Relaxed structures: CsPSSe2

Films of CsPSSe2 with (110) faces were cut to different thicknesses. Each has the bulk's composition, and bare surfaces. Indices refer to the conventional cell of the ordered crystal (Immm). The in-plane lattice was held at the bulk's, and all atoms relaxed.

The (110) surface of CsPSSe2 (Immm), 5.7 Å film, relaxed in HSE06:
10
Lattice="7.8618 -0.0833 0 -1.5558 7.7068 0 0 0 15.9848" pbc="T T F"
Se 3.574 0.43 6.57
Se 6.554 4.033 6.57
Cs 2.619 4.254 6.616
S -1.431 7.603 7.03
P 1.996 0.282 7.992
P 6.403 5.61 7.992
S 0.412 6.079 8.955
Cs 5.78 1.638 9.369
Se 1.845 1.86 9.415
Se 4.825 5.462 9.415

The (110) surface of CsPSSe2 (Immm), 5.7 Å film, relaxed in PBEsol:
10
Lattice="7.5569 0.0008 0 -1.416 7.423 0 0 0 15.9848" pbc="T T F"
Se 3.54 0.467 6.577
Se 6.346 3.859 6.577
Cs 2.561 4.133 6.572
S -1.351 7.369 7.021
P 1.948 0.325 7.992
P 6.187 5.449 7.992
S 0.513 5.827 8.964
Cs 5.574 1.641 9.413
Se 1.789 1.915 9.408
Se 4.595 5.308 9.408

The (110) surface of CsPSSe2 (Immm), 5.7 Å film, relaxed in r2SCAN:
10
Lattice="7.7238 -0.0322 0 -1.4797 7.5808 0 0 0 15.9848" pbc="T T F"
Se 3.56 0.45 6.573
Se 6.469 3.967 6.573
Cs 2.6 4.206 6.557
S -1.387 7.504 7.025
P 1.977 0.308 7.992
P 6.312 5.549 7.992
S 0.473 5.966 8.959
Cs 5.69 1.65 9.428
Se 1.82 1.89 9.412
Se 4.729 5.406 9.412

The (110) surface of CsPSSe2 (Immm), 11.4 Å film, relaxed in HSE06:
20
Lattice="7.8618 -0.0833 0 -1.5558 7.7068 0 0 0 21.6625" pbc="T T F"
Se 3.566 0.484 6.454
Se 6.499 4.029 6.454
Cs 2.6 4.269 6.505
S -1.441 7.612 6.861
P 1.97 0.302 7.843
P 6.379 5.632 7.843
S 0.402 6.087 8.795
Se 1.76 1.853 9.291
Se 4.816 5.547 9.291
Cs 5.674 1.726 9.411
Cs -0.937 7.195 12.251
Se -0.079 3.374 12.371
Se 2.977 7.068 12.371
S 4.334 2.835 12.868
P 4.323 0.913 13.82
P 6.22 3.206 13.82
S 6.178 1.309 14.801
Se 2.726 0.731 15.209
Cs 2.137 4.652 15.158
Se 6.099 4.809 15.209

The (110) surface of CsPSSe2 (Immm), 11.4 Å film, relaxed in PBEsol:
20
Lattice="7.5569 0.0008 0 -1.416 7.423 0 0 0 21.6625" pbc="T T F"
Se 3.54 0.489 6.567
Se 6.325 3.855 6.567
Cs 2.558 4.136 6.581
S -1.347 7.366 6.994
P 1.944 0.326 7.97
P 6.185 5.453 7.97
S 0.519 5.822 8.945
Se 1.74 1.894 9.411
Se 4.606 5.36 9.411
Cs 5.504 1.699 9.494
Cs -0.858 6.961 12.168
Se 0.039 3.301 12.251
Se 2.906 6.766 12.251
S 4.127 2.838 12.718
P 4.118 0.911 13.693
P 6.018 3.209 13.693
S 5.993 1.294 14.668
Se 2.522 0.749 15.095
Cs 2.088 4.525 15.081
Se 5.878 4.807 15.095

The (110) surface of CsPSSe2 (Immm), 11.4 Å film, relaxed in r2SCAN:
20
Lattice="7.7238 -0.0322 0 -1.4797 7.5808 0 0 0 21.6625" pbc="T T F"
Se 3.564 0.471 6.499
Se 6.45 3.959 6.499
Cs 2.597 4.209 6.496
S -1.383 7.501 6.93
P 1.974 0.309 7.902
P 6.31 5.552 7.902
S 0.479 5.961 8.872
Se 1.774 1.872 9.342
Se 4.738 5.455 9.342
Cs 5.615 1.712 9.456
Cs -0.905 7.105 12.207
Se -0.027 3.362 12.32
Se 2.936 6.945 12.32
S 4.232 2.856 12.791
P 4.216 0.927 13.76
P 6.124 3.233 13.76
S 6.093 1.317 14.732
Se 2.626 0.766 15.163
Cs 2.113 4.609 15.166
Se 5.984 4.826 15.163

The (110) surface of CsPSSe2 (Immm), 17.0 Å film, relaxed in HSE06:
30
Lattice="7.8618 -0.0833 0 -1.5558 7.7068 0 0 0 27.3403" pbc="T T F"
Se 3.586 0.465 6.373
Se 6.522 4.014 6.373
Cs 2.617 4.255 6.424
S -1.421 7.595 6.781
P 1.99 0.285 7.763
P 6.399 5.616 7.763
S 0.421 6.072 8.718
Se 1.779 1.838 9.209
Se 4.834 5.531 9.209
Cs 5.691 1.713 9.316
Se -0.091 3.432 12.248
Se 2.918 7.07 12.248
Cs -0.959 7.213 12.153
S 4.318 2.848 12.709
P 4.299 0.935 13.67
P 6.193 3.226 13.67
S 6.174 1.313 14.631
Se 2.721 0.813 15.092
Se 6.018 4.798 15.092
Cs 2.034 4.738 15.188
Cs 4.802 2.448 18.025
Se 0.851 2.406 18.131
Se 4.102 6.336 18.131
S 0.654 5.879 18.622
P 0.641 3.959 19.577
P 2.537 6.252 19.577
S 2.495 4.356 20.56
Cs -1.543 7.696 20.916
Se 3.97 0.147 20.967
Se 6.906 3.696 20.967

The (110) surface of CsPSSe2 (Immm), 17.0 Å film, relaxed in PBEsol:
30
Lattice="7.5569 0.0008 0 -1.416 7.423 0 0 0 27.3403" pbc="T T F"
Se 3.534 0.496 6.566
Se 6.316 3.86 6.566
Cs 2.551 4.142 6.581
S -1.353 7.371 6.989
P 1.937 0.332 7.968
P 6.178 5.459 7.968
S 0.513 5.828 8.942
Se 1.73 1.897 9.411
Se 4.601 5.369 9.411
Cs 5.496 1.705 9.487
Se 0.036 3.326 12.238
Se 2.88 6.764 12.238
Cs -0.866 6.968 12.173
S 4.124 2.84 12.701
P 4.115 0.915 13.67
P 6.014 3.21 13.67
S 6.005 1.284 14.639
Se 2.536 0.797 15.103
Se 5.833 4.783 15.103
Cs 2.022 4.579 15.167
Se 0.843 2.227 17.929
Cs 4.633 2.419 17.853
Se 4.112 6.179 17.929
S 0.644 5.719 18.398
P 0.635 3.792 19.373
P 2.535 6.089 19.373
S 2.509 4.176 20.351
Se 3.813 0.265 20.775
Se 6.596 3.629 20.775
Cs -1.394 7.405 20.759

The (110) surface of CsPSSe2 (Immm), 17.0 Å film, relaxed in r2SCAN:
30
Lattice="7.7238 -0.0322 0 -1.4797 7.5808 0 0 0 27.3403" pbc="T T F"
Se 3.575 0.461 6.441
Se 6.462 3.95 6.441
Cs 2.607 4.2 6.439
S -1.371 7.491 6.872
P 1.985 0.3 7.844
P 6.322 5.542 7.844
S 0.49 5.952 8.815
Se 1.785 1.863 9.284
Se 4.749 5.446 9.284
Cs 5.625 1.704 9.392
Cs -0.909 7.109 12.148
Se -0.026 3.384 12.244
Se 2.915 6.94 12.244
S 4.232 2.856 12.702
P 4.214 0.93 13.67
P 6.121 3.235 13.67
S 6.103 1.308 14.638
Se 2.637 0.813 15.097
Se 5.94 4.806 15.097
Cs 2.041 4.669 15.192
Cs 4.71 2.461 17.948
Se 0.826 2.334 18.056
Se 4.106 6.299 18.056
S 0.642 5.826 18.526
P 0.626 3.897 19.496
P 2.534 6.203 19.496
S 2.503 4.287 20.469
Se 3.873 0.214 20.899
Se 6.76 3.704 20.899
Cs -1.476 7.578 20.902

The (110) surface of CsPSSe2 (Immm), 22.7 Å film, relaxed in HSE06:
40
Lattice="7.8618 -0.0833 0 -1.5558 7.7068 0 0 0 33.018" pbc="T T F"
Se 3.469 0.568 6.193
Se 6.399 4.11 6.193
Cs 2.506 4.347 6.246
S -1.537 7.691 6.6
P 1.873 0.381 7.583
P 6.283 5.712 7.583
S 0.307 6.166 8.531
Se 1.663 1.927 9.036
Se 4.725 5.629 9.036
Cs 5.584 1.801 9.151
Cs -1.01 7.255 12.004
Se -0.138 3.473 12.113
Se 2.869 7.108 12.113
S 4.275 2.884 12.595
P 4.262 0.965 13.545
P 6.157 3.257 13.545
S 6.144 1.337 14.494
Se 2.696 0.836 14.979
Se 5.99 4.819 14.979
Cs 2.008 4.759 15.078
Cs 4.822 2.431 17.94
Se 0.84 2.372 18.039
Se 4.134 6.354 18.039
S 0.685 5.853 18.524
P 0.673 3.934 19.473
P 2.568 6.225 19.473
S 2.555 4.307 20.423
Se 3.961 0.082 20.905
Se 6.968 3.717 20.905
Cs 7.84 -0.065 21.014
Cs 1.246 5.389 23.867
Se 2.105 1.561 23.982
Se 5.167 5.263 23.982
S 6.522 1.025 24.487
P 0.547 1.478 25.435
P 4.957 6.809 25.435
S -1.051 7.289 26.418
Cs 4.324 2.843 26.772
Se 0.431 3.081 26.825
Se 3.361 6.622 26.825

The (110) surface of CsPSSe2 (Immm), 22.7 Å film, relaxed in PBEsol:
40
Lattice="7.5569 0.0008 0 -1.416 7.423 0 0 0 33.018" pbc="T T F"
Se 3.309 0.691 6.439
Se 6.082 4.044 6.439
Cs 2.323 4.33 6.456
S 7.395 0.135 6.863
P 1.713 0.518 7.841
P 5.953 5.644 7.841
S 0.294 6.008 8.806
Se 1.503 2.072 9.298
Se 4.388 5.559 9.298
Cs 5.28 1.884 9.389
Cs -1.004 7.082 12.079
Se -0.093 3.448 12.153
Se 2.737 6.868 12.153
S 3.998 2.945 12.649
P 3.999 1.008 13.599
P 5.9 3.306 13.599
S 5.909 1.364 14.535
Se 2.45 0.888 15.063
Cs 1.938 4.649 15.15
Se 5.728 4.851 15.063
Cs 4.702 2.362 17.868
Se 0.912 2.16 17.955
Se 4.19 6.123 17.955
S 0.731 5.647 18.483
P 0.74 3.705 19.419
P 2.641 6.003 19.419
S 2.642 4.066 20.369
Se 3.903 0.143 20.865
Se 6.732 3.563 20.865
Cs -1.329 7.351 20.939
Cs 1.36 5.127 23.629
Se 2.252 1.452 23.72
Se 5.137 4.939 23.72
S 6.346 1.003 24.212
P 0.687 1.367 25.177
P 4.927 6.493 25.177
S -0.755 6.876 26.155
Cs 4.317 2.681 26.562
Se 0.558 2.967 26.579
Se 3.331 6.32 26.579

The (110) surface of CsPSSe2 (Immm), 22.7 Å film, relaxed in r2SCAN:
40
Lattice="7.7238 -0.0322 0 -1.4797 7.5808 0 0 0 33.018" pbc="T T F"
Se 3.46 0.566 6.265
Se 6.337 4.044 6.265
Cs 2.492 4.296 6.261
S 7.717 -0.027 6.693
P 1.87 0.396 7.667
P 6.205 5.638 7.667
S 0.378 6.044 8.63
Se 1.667 1.95 9.118
Se 4.641 5.545 9.118
Cs 5.518 1.793 9.248
Cs -0.953 7.145 12.015
Se -0.068 3.419 12.132
Se 2.873 6.974 12.132
S 4.193 2.888 12.614
P 4.183 0.955 13.571
P 6.09 3.261 13.571
S 6.079 1.329 14.528
Se 2.616 0.83 15.008
Se 5.919 4.824 15.008
Cs 2.02 4.686 15.119
Cs 4.736 2.439 17.899
Se 0.837 2.302 18.01
Se 4.14 6.295 18.01
S 0.677 5.797 18.49
P 0.666 3.864 19.447
P 2.573 6.17 19.447
S 2.563 4.237 20.404
Se 3.882 0.151 20.886
Se 6.824 3.707 20.886
Cs 7.709 -0.02 21.003
Cs 1.238 5.333 23.77
Se 2.114 1.58 23.9
Se 5.089 5.175 23.9
S 6.377 1.081 24.388
P 0.55 1.487 25.351
P 4.886 6.729 25.351
S -0.961 7.152 26.325
Cs 4.264 2.83 26.757
Se 0.419 3.082 26.753
Se 3.296 6.56 26.753
